Relaxed crystal structures

In11Sn (P6/mmm), relaxed in r2SCAN:
{"group": "P6/mmm", "cell": {"a": 10.735, "c": 3.2}, "sites": [["In", "2c", "1/3", "2/3", 0], ["In", "3f", 0.5, 0, 0], ["In", "6m", 0.1695, 0.339, 0.5], ["Sn", "1a", 0, 0, 0]]}

CsIn2 (Pm-3m), relaxed in r2SCAN:
{"group": "Pm-3m", "cell": {"a": 7.415}, "sites": [["In", "6e", 0.2911, 0, 0], ["Cs", "3c", 0, 0.5, 0.5]]}

Cs3AuIn6 (Pm-3m), relaxed in r2SCAN:
{"group": "Pm-3m", "cell": {"a": 7.299}, "sites": [["In", "6e", 0.2933, 0, 0], ["Cs", "3c", 0, 0.5, 0.5], ["Au", "1b", 0.5, 0.5, 0.5]]}

K3In2 (P4132), relaxed in r2SCAN:
{"group": "P4_132", "cell": {"a": 9.202}, "sites": [["In", "8c", 0.0712, 0.0712, 0.0712], ["K", "12d", 0.125, 0.201, 0.451]]}

RbIn2 (Pm-3m), relaxed in r2SCAN:
{"group": "Pm-3m", "cell": {"a": 7.273}, "sites": [["In", "6e", 0.2949, 0, 0], ["Rb", "3c", 0, 0.5, 0.5]]}

RbIn3 (P4/mmm), relaxed in r2SCAN:
{"group": "P4/mmm", "cell": {"a": 7.106, "c": 7.061}, "sites": [["In", "4l", 0.3001, 0, 0], ["In", "2g", 0, 0, 0.2953], ["Rb", "2e", 0, 0.5, 0.5]]}

Cs2RbIn6 (P4/mmm), relaxed in r2SCAN:
{"group": "P4/mmm", "cell": {"a": 7.207, "c": 7.692}, "sites": [["In", "4l", 0.2946, 0, 0], ["In", "2g", 0, 0, 0.2875], ["Cs", "2e", 0, 0.5, 0.5], ["Rb", "1c", 0.5, 0.5, 0]]}

CsRb2In6 (P4/mmm), relaxed in r2SCAN:
{"group": "P4/mmm", "cell": {"a": 7.452, "c": 7.053}, "sites": [["In", "4l", 0.2928, 0, 0], ["In", "2g", 0, 0, 0.2952], ["Rb", "2e", 0, 0.5, 0.5], ["Cs", "1c", 0.5, 0.5, 0]]}

K5In7 (P4/mmm), relaxed in r2SCAN:
{"group": "P4/mmm", "cell": {"a": 6.938, "c": 10.877}, "sites": [["In", "4l", 0.2958, 0, 0], ["In", "2g", 0, 0, 0.2139], ["In", "1b", 0, 0, 0.5], ["K", "4i", 0, 0.5, 0.321], ["K", "1c", 0.5, 0.5, 0]]}

Na3In2 (P4132), relaxed in r2SCAN:
{"group": "P4_132", "cell": {"a": 8.223}, "sites": [["In", "8c", 0.0668, 0.0668, 0.0668], ["Na", "12d", 0.125, 0.2029, 0.4529]]}

Na3In2 (I213), relaxed in r2SCAN:
{"group": "I2_13", "cell": {"a": 8.722}, "sites": [["In", "8a", 0.102, 0.102, 0.102], ["Na", "12b", 0.4214, 0, 0.25]]}

CsRb2In6 (I4/mmm), relaxed in r2SCAN:
{"group": "I4/mmm", "cell": {"a": 7.165, "c": 14.69}, "sites": [["In", "8i", 0.2951, 0, 0], ["In", "4e", 0, 0, 0.1495], ["Rb", "4d", 0, 0.5, 0.25], ["Cs", "2b", 0, 0, 0.5]]}

CsRb2In6 (Imma), relaxed in r2SCAN:
{"group": "Imma", "cell": {"a": 15.717, "b": 9.248, "c": 8.646}, "sites": [["Cs", "4e", 0, 0.25, 0.5975], ["Rb", "8i", 0.3315, 0.25, 0.5844], ["In", "8h", 0, 0.086, 0.1537], ["In", "16j", 0.3331, 0.0835, 0.161]]}
